Relaxed structures: I41md NbAs(001) on Pnma PtSi(011)

10 cells of NbAs(001) on 3 of PtSi(011), with [010] along [01-1]; the film is strained by +0.5% and −2.5% in the plane and +1.2% along its normal. The learned potential PET-MAD placed the film on the substrate, for up to three pairs of terminations. DFT then relaxed up to 6 Å on each side of the interface, with the rest of the substrate held and the rest of the film rigid, and the same atoms of each slab alone.

The interface (40 As, 40 Nb, 48 Pt and 48 Si atoms), relaxed in r2SCAN+rVV10:
176
Lattice="0 6.9418 0 -16.8318 0 0 0 0 35.84" pbc="T T F"
Si -12.191 3.049 6.664
Si -6.581 3.049 6.664
Si -0.97 3.049 6.664
Si -13.056 6.523 6.669
Si -7.446 6.523 6.669
Si -1.835 6.523 6.669
Pt -14.03 1.65 7.477
Pt -8.42 1.65 7.477
Pt -2.809 1.65 7.477
Pt -11.225 5.12 7.481
Pt -5.614 5.12 7.481
Pt -0.003 5.12 7.481
Pt -11.267 1.035 7.715
Pt -5.656 1.035 7.715
Pt -0.045 1.035 7.715
Pt -13.986 4.506 7.711
Pt -8.376 4.506 7.711
Pt -2.765 4.506 7.711
Si -15.817 3.086 8.442
Si -10.206 3.086 8.442
Si -4.596 3.086 8.442
Si -15.046 6.557 8.446
Si -9.436 6.557 8.446
Si -3.825 6.557 8.446
Si -12.994 1.318 9.593
Si -7.383 1.318 9.593
Si -1.773 1.318 9.593
Si -12.254 4.788 9.596
Si -6.643 4.788 9.596
Si -1.032 4.788 9.596
Pt -14.026 3.368 10.464
Pt -8.416 3.368 10.464
Pt -2.805 3.368 10.464
Pt -11.223 6.839 10.466
Pt -5.612 6.839 10.466
Pt -0.002 6.839 10.466
Pt -16.81 2.785 10.728
Pt -11.199 2.785 10.728
Pt -5.589 2.785 10.728
Pt -14.05 6.256 10.726
Pt -8.439 6.256 10.726
Pt -2.829 6.256 10.726
Si -15.021 1.371 11.601
Si -9.411 1.371 11.601
Si -3.8 1.371 11.601
Si -15.837 4.842 11.601
Si -10.226 4.842 11.601
Si -4.616 4.842 11.601
Si -1.797 3.131 12.647
Si -1.008 6.602 12.649
Si -12.983 3.137 12.654
Si -7.466 3.145 12.687
Si -12.17 6.615 12.688
Si -6.653 6.609 12.657
Pt -5.688 1.73 13.477
Pt -0.02 1.719 13.459
Pt -13.949 5.2 13.475
Pt -2.784 5.189 13.458
Pt -11.25 1.736 13.581
Pt -8.386 5.208 13.583
Pt -2.843 1.144 13.786
Pt -14.022 1.154 13.761
Pt -16.793 4.615 13.788
Pt -5.613 4.625 13.763
Pt -8.47 1.125 13.856
Pt -11.167 4.595 13.855
Si -15.012 3.211 14.641
Si -3.877 3.197 14.586
Si -15.759 6.669 14.584
Si -4.624 6.682 14.642
Si -9.403 3.201 14.742
Si -10.235 6.672 14.74
Si -0.976 1.348 15.707
Si -1.825 4.818 15.706
Si -6.576 1.511 15.808
Si -13.058 4.978 15.807
Si -12.264 1.55 15.886
Si -7.37 5.023 15.887
Pt -0.045 3.41 16.409
Pt -2.756 6.88 16.405
Pt -14.071 0.137 16.493
Pt -5.564 3.612 16.497
Pt -8.307 0.126 16.749
Pt -2.815 2.748 16.656
Pt -11.322 3.595 16.741
Pt -16.819 6.218 16.657
Pt -14.162 3.011 16.91
Pt -8.319 2.993 16.917
Pt -11.317 6.463 16.915
Pt -5.467 6.487 16.913
Si -15.945 1.423 17.486
Si -3.687 4.896 17.484
Si -10.205 1.565 17.583
Si -9.43 5.039 17.585
Si -4.698 1.651 17.893
Si -14.939 5.119 17.892
Nb -6.417 3.197 19.336
Nb -16.438 3.297 19.303
Nb -13.226 6.669 19.335
Nb -3.203 6.767 19.302
Nb -13.128 3.368 19.402
Nb -6.516 6.838 19.402
Nb -3.199 3.229 19.489
Nb -9.848 3.308 19.474
Nb -16.442 6.701 19.489
Nb -9.793 6.779 19.475
As -1.404 1.532 20.263
As -1.405 5.003 20.263
As -11.571 1.538 20.36
As -14.774 1.565 20.376
As -8.143 1.604 20.414
As -8.071 5.008 20.361
As -4.867 5.035 20.375
As -11.499 5.075 20.413
As -4.814 1.51 20.521
As -14.828 4.982 20.522
Nb -16.562 1.532 22.314
Nb -3.079 5.004 22.314
Nb -13.178 1.546 22.397
Nb -9.838 1.544 22.359
Nb -6.479 1.536 22.43
Nb -3.058 1.542 22.365
Nb -16.584 5.013 22.366
Nb -13.163 5.007 22.43
Nb -9.804 5.015 22.358
Nb -6.463 5.016 22.397
As -1.401 3.273 23.345
As -1.409 6.744 23.345
As -14.891 3.269 23.368
As -11.485 3.276 23.369
As -8.154 3.279 23.371
As -4.759 3.279 23.361
As -11.488 6.75 23.371
As -8.157 6.747 23.369
As -4.751 6.74 23.368
As -14.883 6.75 23.362
Nb -14.87 1.54 25.316
Nb -11.504 1.54 25.316
Nb -8.137 1.54 25.316
Nb -4.771 1.54 25.316
Nb -1.405 1.54 25.316
Nb -14.87 5.011 25.316
Nb -11.504 5.011 25.316
Nb -8.137 5.011 25.316
Nb -4.771 5.011 25.316
Nb -1.405 5.011 25.316
As -16.553 3.273 26.316
As -13.187 3.273 26.316
As -9.82 3.273 26.316
As -6.454 3.273 26.316
As -3.087 3.273 26.316
As -16.553 6.744 26.316
As -13.187 6.744 26.316
As -9.82 6.744 26.316
As -6.454 6.744 26.316
As -3.087 6.744 26.316
Nb -14.867 3.27 28.329
Nb -11.5 3.27 28.329
Nb -8.134 3.27 28.329
Nb -4.768 3.27 28.329
Nb -1.401 3.27 28.329
Nb -14.867 6.741 28.329
Nb -11.5 6.741 28.329
Nb -8.134 6.741 28.329
Nb -4.768 6.741 28.329
Nb -1.401 6.741 28.329
As -16.552 1.534 29.271
As -13.186 1.534 29.271
As -9.82 1.534 29.271
As -6.453 1.534 29.271
As -3.087 1.534 29.271
As -16.552 5.005 29.271
As -13.186 5.005 29.271
As -9.82 5.005 29.271
As -6.453 5.005 29.271
As -3.087 5.005 29.271

The strained slab of I41md NbAs(001) alone (40 As and 40 Nb atoms), relaxed in r2SCAN+rVV10:
80
Lattice="0 6.9418 0 -16.8318 0 0 0 0 23.04" pbc="T T F"
Nb -16.404 6.752 6.531
Nb -3.222 6.823 6.51
Nb -9.86 6.907 6.503
Nb -6.351 6.861 6.541
Nb -13.147 3.113 6.643
Nb -13.253 6.92 6.588
Nb -6.508 3.201 6.725
Nb -16.622 3.321 6.726
Nb -3.01 3.255 6.734
Nb -9.806 3.185 6.765
As -11.531 5.068 7.303
As -8.14 5.111 7.285
As -1.376 1.447 7.436
As -14.804 4.995 7.416
As -4.779 5.014 7.418
As -1.423 5.146 7.373
As -8.126 1.467 7.546
As -11.499 1.505 7.602
As -14.918 1.589 7.569
As -4.755 1.583 7.564
Nb -16.547 5.02 9.407
Nb -13.165 5.015 9.414
Nb -9.826 5.017 9.36
Nb -6.462 5.016 9.402
Nb -3.089 5.024 9.421
Nb -16.57 1.542 9.493
Nb -13.195 1.542 9.519
Nb -9.808 1.54 9.517
Nb -6.454 1.542 9.507
Nb -3.061 1.545 9.479
As -14.874 3.299 10.461
As -11.492 3.297 10.457
As -8.141 3.305 10.451
As -4.765 3.294 10.459
As -1.402 3.303 10.45
As -14.869 6.733 10.457
As -11.497 6.734 10.458
As -8.137 6.725 10.453
As -4.768 6.74 10.454
As -1.401 6.732 10.457
Nb -14.867 1.546 12.41
Nb -11.501 1.546 12.41
Nb -8.134 1.546 12.41
Nb -4.768 1.546 12.41
Nb -1.402 1.546 12.41
Nb -14.867 5.017 12.41
Nb -11.501 5.017 12.41
Nb -8.134 5.017 12.41
Nb -4.768 5.017 12.41
Nb -1.402 5.017 12.41
As -16.55 3.279 13.41
As -13.184 3.279 13.41
As -9.817 3.279 13.41
As -6.451 3.279 13.41
As -3.084 3.279 13.41
As -16.55 6.75 13.41
As -13.184 6.75 13.41
As -9.817 6.75 13.41
As -6.451 6.75 13.41
As -3.084 6.75 13.41
Nb -14.864 3.277 15.424
Nb -11.497 3.277 15.424
Nb -8.131 3.277 15.424
Nb -4.764 3.277 15.424
Nb -1.398 3.277 15.424
Nb -14.864 6.748 15.424
Nb -11.497 6.748 15.424
Nb -8.131 6.748 15.424
Nb -4.764 6.748 15.424
Nb -1.398 6.748 15.424
As -16.549 1.54 16.366
As -13.183 1.54 16.366
As -9.816 1.54 16.366
As -6.45 1.54 16.366
As -3.084 1.54 16.366
As -16.549 5.011 16.366
As -13.183 5.011 16.366
As -9.816 5.011 16.366
As -6.45 5.011 16.366
As -3.084 5.011 16.366
